Relaxed surfaces of LaTa7O19 (P-6c2)

Miller indices refer to the conventional cell with roughly a = 6.2 Å, c = 20.0 Å. A slab's termination, or an adsorbate's site, needn't be the most stable one. Unless it was free, the lattice is the bulk crystal's, which may come from another functional.

A (0001) slab (4 La, 76 O and 28 Ta atoms), relaxed in r2SCAN with the first 29 atoms held:
108
Lattice="6.2429 0 0 0 10.813 0 0 0 35.6686" pbc="T T F"
O 5.282 9.438 6.393
O 1.776 10.764 6.431
O 2.446 6.571 6.578
O 6.16 3.576 7.783
Ta 5.262 9.034 8.052
Ta 2.077 10.707 8.112
O 3.895 0.778 8.216
O 3.842 3.425 8.216
O 4.721 6.988 8.158
Ta 2.369 7.192 8.192
O 3.225 9.023 8.161
O 0.838 8.403 8.293
O 1.442 1.922 8.422
Ta 5.433 1.815 8.506
O 0.788 5.601 8.497
Ta 1.857 3.843 8.602
Ta 5.062 5.144 8.563
O 0.012 10.81 8.684
O 3.082 5.445 9.102
O 5.476 2.139 10.319
O 1.57 3.715 10.418
O 5.265 4.895 10.401
O 4.81 9.214 10.394
O 2.172 10.37 10.414
O 2.482 7.536 10.475
Ta 3.178 9.063 11.348
La 0.067 10.692 11.478
La 3.039 5.549 11.599
Ta 6.175 3.597 11.752
O 0.553 2.068 12.663
O 4.563 3.826 12.691
O 0.941 4.893 12.684
O 3.77 7.526 12.725
O 1.528 9.237 12.712
O 4.147 10.315 12.707
O 3.107 5.417 14.221
O 6.236 10.799 14.259
O 2.36 0.588 14.598
O 1.544 7.17 14.628
Ta 4.022 7.248 14.627
O 5.526 8.447 14.626
Ta 1.135 9.075 14.598
Ta 4.175 10.743 14.587
O 4.676 1.844 14.655
O 2.288 3.226 14.687
O 5.435 5.797 14.682
Ta 0.805 1.785 14.766
Ta 4.225 3.812 14.798
Ta 1.143 5.206 14.807
O 6.218 3.596 14.886
O 3.129 9.041 14.919
O 1.039 9.46 16.537
O 4.524 10.604 16.536
O 0.636 1.587 16.597
O 4.16 4.053 16.629
O 1.403 5.197 16.63
O 3.757 6.993 16.569
O 0.008 3.633 18.247
O 3.097 9.002 18.281
Ta 3.927 7.192 18.4
Ta 1.104 9.219 18.369
Ta 4.265 10.613 18.359
O 2.313 0.389 18.484
Ta 0.901 1.841 18.539
O 4.666 1.763 18.538
O 2.405 3.04 18.541
O 1.555 7.251 18.511
O 5.41 8.632 18.479
Ta 4.257 3.669 18.568
Ta 1.053 5.336 18.579
O 5.482 5.994 18.568
O 6.228 0.01 18.944
O 3.115 5.393 18.907
O 0.649 2.119 20.441
O 4.65 3.831 20.453
O 1.026 4.908 20.459
O 3.675 7.475 20.503
O 1.441 9.233 20.475
O 4.063 10.3 20.482
Ta 3.054 9.003 21.414
La 6.16 0.141 21.567
La 3.188 5.285 21.688
Ta 0.056 3.656 21.819
O 5.602 2.129 22.69
O 4.691 9.121 22.748
O 1.687 3.808 22.772
O 5.293 4.963 22.753
O 2.354 7.544 22.848
O 2.142 10.3 22.766
O 6.203 0.038 24.064
O 3.134 5.401 24.483
Ta 4.979 9.249 24.564
Ta 1.94 10.548 24.603
O 3.908 0.193 24.67
Ta 2.313 7.22 24.66
O 4.563 7.327 24.743
O 3.957 2.991 24.87
O 1.597 1.579 25.01
Ta 5.489 1.784 24.975
O 0.102 3.615 25.006
O 0.774 6.184 24.952
O 0.72 8.831 24.951
Ta 2.14 3.624 25.115
Ta 5.201 5.3 25.055
O 3.038 8.981 25.383
O 5.564 1.165 26.59
O 4.895 5.354 26.734
O 2.163 4.027 26.773
